Relaxed structures: Fm-3m Na2S(110) on P42/mnm SnO2(110)

3 cells of Na2S(110) on 4 of SnO2(110), with [001] along [001]; the film is strained by −1.0% and −2.2% in the plane and +1.1% along its normal. The learned potential PET-MAD placed the film on the substrate, for up to three pairs of terminations. DFT then relaxed up to 6 Å on each side of the interface, with the rest of the substrate held and the rest of the film rigid, and the same atoms of each slab alone.

The interface (48 Na, 96 O, 24 S and 48 Sn atoms), relaxed in r2SCAN+rVV10:
216
Lattice="6.4097 0 0 0 13.4405 0 0 0 50.4" pbc="T T F"
O 3.204 0 6.689
O 6.409 0 6.689
O 3.204 6.721 6.689
O 6.409 6.721 6.689
O 1.602 2.111 7.862
O 4.807 2.111 7.862
O 1.602 4.6 7.859
O 4.806 4.6 7.859
Sn 1.602 6.716 7.854
Sn 4.807 6.716 7.854
O 1.602 8.831 7.862
O 4.807 8.831 7.862
O 1.602 11.32 7.859
O 4.806 11.32 7.859
Sn 1.602 13.437 7.854
Sn 4.807 13.437 7.854
Sn 3.204 3.356 8.125
Sn 6.409 3.356 8.125
Sn 3.204 10.076 8.125
Sn 6.409 10.076 8.125
O 0.001 6.716 9.302
O 3.206 6.716 9.302
O 0.001 13.437 9.302
O 3.206 13.437 9.302
O -0.001 3.359 10.118
O 3.204 3.359 10.118
O -0.001 10.08 10.118
O 3.204 10.08 10.118
Sn 0 6.718 11.348
Sn 3.205 6.718 11.348
Sn 0 13.438 11.348
Sn 3.205 13.438 11.348
O 1.603 1.313 11.395
O 4.807 1.313 11.395
Sn 1.602 3.358 11.438
Sn 4.807 3.358 11.438
O 1.602 5.403 11.396
O 4.807 5.403 11.396
O 1.603 8.033 11.395
O 4.807 8.033 11.395
Sn 1.602 10.078 11.438
Sn 4.807 10.078 11.438
O 1.602 12.123 11.396
O 4.807 12.123 11.396
O 0 3.36 12.694
O 3.205 3.36 12.694
O 0 10.08 12.694
O 3.205 10.08 12.694
O 0 0 13.442
O 3.205 0 13.442
O 0 6.72 13.442
O 3.205 6.72 13.442
Sn 1.602 0 14.748
Sn 4.807 0 14.748
O 1.602 2.054 14.748
O 4.807 2.054 14.748
Sn 0 3.36 14.748
Sn 3.205 3.36 14.748
O 1.602 4.666 14.748
O 4.807 4.666 14.748
Sn 1.602 6.72 14.748
Sn 4.807 6.72 14.748
O 1.602 8.774 14.748
O 4.807 8.774 14.748
Sn 0 10.08 14.748
Sn 3.205 10.08 14.748
O 1.602 11.386 14.748
O 4.807 11.386 14.748
O 0 0 16.054
O 3.205 0 16.054
O 0 6.72 16.054
O 3.205 6.72 16.054
O 0 3.36 16.802
O 3.205 3.36 16.802
O 0 10.08 16.802
O 3.205 10.08 16.802
Sn 0 0 18.108
Sn 3.205 0 18.108
O 1.602 1.306 18.108
O 4.807 1.306 18.108
Sn 1.602 3.36 18.108
Sn 4.807 3.36 18.108
O 1.602 5.414 18.108
O 4.807 5.414 18.108
Sn 0 6.72 18.108
Sn 3.205 6.72 18.108
O 1.602 8.026 18.108
O 4.807 8.026 18.108
Sn 1.602 10.08 18.108
Sn 4.807 10.08 18.108
O 1.602 12.134 18.108
O 4.807 12.134 18.108
O 0 3.36 19.415
O 3.205 3.36 19.415
O 0 10.08 19.415
O 3.205 10.08 19.415
O 0 0 20.163
O 3.205 0 20.163
O 0 6.72 20.163
O 3.205 6.72 20.163
Sn 0 3.361 21.437
Sn 3.205 3.361 21.447
O 1.602 2.044 21.457
O 4.808 2.044 21.456
O 1.602 4.678 21.455
O 4.808 4.678 21.456
Sn 1.627 6.726 21.46
Sn 4.782 6.726 21.46
O 1.601 8.776 21.476
O 4.809 8.777 21.477
Sn 0 10.082 21.468
Sn 3.205 10.081 21.479
O 1.601 11.386 21.475
O 4.809 11.386 21.475
Sn 1.628 13.437 21.46
Sn 4.783 13.437 21.46
O 0 6.808 22.715
O 0.001 13.354 22.715
O 3.204 6.761 22.867
O 3.205 13.403 22.867
O 0 3.364 23.455
O 3.205 3.363 23.46
O 3.205 10.084 23.528
O 0 10.083 23.56
Sn 0.001 0.01 24.668
Sn 6.409 6.716 24.669
O 1.544 1.304 24.775
O 4.87 1.309 24.776
Sn 1.591 3.359 24.775
Sn 4.819 3.367 24.775
O 1.539 5.418 24.781
O 4.866 5.422 24.778
Sn 1.595 10.084 24.9
Sn 4.814 10.083 24.9
Sn 3.208 0.113 25.046
Sn 3.202 6.615 25.047
O 1.555 7.967 25.13
O 4.852 7.966 25.135
O 1.558 12.201 25.138
O 4.854 12.2 25.132
O 3.205 3.366 26.022
O 0 3.364 26.097
O 3.205 10.08 26.111
O 0 10.084 26.255
S 3.225 0.573 27.54
S 3.189 6.163 27.543
Na 4.794 3.252 27.723
Na 1.615 3.503 27.721
Na 1.555 8.395 27.692
Na 4.842 8.384 27.69
Na 1.57 11.798 27.692
Na 4.861 11.787 27.692
S 3.207 10.092 28.794
Na 1.616 1.025 30.016
S 0.002 3.374 30.039
Na 4.798 5.723 30.019
Na 4.795 1.004 30.066
Na 1.619 5.743 30.068
S 6.406 7.84 30.162
S 0.008 12.347 30.163
Na 1.434 10.091 30.516
Na 4.98 10.095 30.516
S 3.208 1.133 32.495
Na 1.588 3.373 32.495
Na 4.824 3.374 32.495
S 3.208 5.613 32.495
Na 1.588 7.854 32.495
Na 4.824 7.854 32.495
S 3.208 10.094 32.495
Na 1.588 12.334 32.495
Na 4.824 12.335 32.495
Na 1.62 1.134 34.809
Na 4.793 1.133 34.808
S 0.003 3.373 34.809
Na 1.62 5.614 34.809
Na 4.793 5.614 34.808
S 0.003 7.853 34.809
Na 1.62 10.094 34.809
Na 4.793 10.094 34.808
S 0.003 12.334 34.809
S 3.208 1.133 37.123
Na 1.588 3.373 37.122
Na 4.824 3.374 37.123
S 3.208 5.613 37.123
Na 1.588 7.854 37.122
Na 4.824 7.854 37.123
S 3.208 10.094 37.123
Na 1.588 12.334 37.122
Na 4.824 12.335 37.123
Na 1.62 1.134 39.437
Na 4.793 1.133 39.436
S 0.003 3.373 39.437
Na 1.62 5.614 39.437
Na 4.793 5.614 39.436
S 0.003 7.853 39.437
Na 1.62 10.094 39.437
Na 4.793 10.094 39.436
S 0.003 12.334 39.437
Na 1.577 3.372 41.725
Na 4.831 3.373 41.722
Na 1.577 7.852 41.725
Na 4.831 7.853 41.722
Na 1.577 12.332 41.725
Na 4.831 12.333 41.722
S 3.206 1.133 41.8
S 3.206 5.613 41.8
S 3.206 10.094 41.8
Na 1.492 1.133 44.008
Na 4.916 1.134 44.007
S 6.409 3.374 43.981
Na 1.492 5.613 44.008
Na 4.916 5.614 44.007
S 6.409 7.854 43.981
Na 1.492 10.093 44.008
Na 4.916 10.094 44.007
S 6.409 12.334 43.981

The strained slab of Fm-3m Na2S(110) alone (48 Na and 24 S atoms), relaxed in r2SCAN+rVV10:
72
Lattice="6.4097 0 0 0 13.4405 0 0 0 30.24" pbc="T T F"
S 3.209 1.147 7.105
Na 1.716 3.387 7.08
Na 4.702 3.386 7.078
S 3.209 5.627 7.105
Na 1.716 7.868 7.08
Na 4.702 7.867 7.078
S 3.209 10.107 7.105
Na 1.716 12.348 7.08
Na 4.702 12.347 7.078
S 0.007 3.387 9.287
S 0.007 7.867 9.287
S 0.007 12.347 9.287
Na 1.631 1.146 9.363
Na 4.788 1.145 9.361
Na 1.631 5.626 9.363
Na 4.788 5.625 9.361
Na 1.631 10.106 9.363
Na 4.788 10.106 9.361
S 3.213 1.146 11.649
Na 1.594 3.387 11.649
Na 4.83 3.387 11.65
S 3.213 5.627 11.649
Na 1.594 7.867 11.649
Na 4.83 7.868 11.65
S 3.213 10.107 11.649
Na 1.594 12.347 11.649
Na 4.83 12.348 11.65
Na 1.625 1.147 13.964
Na 4.799 1.147 13.963
S 0.008 3.386 13.963
Na 1.625 5.627 13.964
Na 4.799 5.627 13.963
S 0.008 7.867 13.963
Na 1.625 10.108 13.964
Na 4.799 10.107 13.963
S 0.008 12.347 13.963
S 3.213 1.146 16.277
Na 1.594 3.387 16.276
Na 4.83 3.387 16.277
S 3.213 5.627 16.277
Na 1.594 7.867 16.276
Na 4.83 7.868 16.277
S 3.213 10.107 16.277
Na 1.594 12.347 16.276
Na 4.83 12.348 16.277
Na 1.625 1.147 18.591
Na 4.799 1.147 18.59
S 0.008 3.386 18.591
Na 1.625 5.627 18.591
Na 4.799 5.627 18.59
S 0.008 7.867 18.591
Na 1.625 10.108 18.591
Na 4.799 10.107 18.59
S 0.008 12.347 18.591
Na 1.583 3.385 20.88
Na 4.837 3.386 20.877
Na 1.583 7.865 20.88
Na 4.837 7.866 20.877
Na 1.583 12.345 20.88
Na 4.837 12.346 20.877
S 3.212 1.146 20.954
S 3.212 5.627 20.954
S 3.212 10.107 20.954
S 0.005 3.387 23.136
S 0.005 7.867 23.136
S 0.005 12.347 23.136
Na 1.497 1.146 23.162
Na 4.921 1.147 23.161
Na 1.497 5.626 23.162
Na 4.921 5.627 23.161
Na 1.497 10.107 23.162
Na 4.921 10.107 23.161
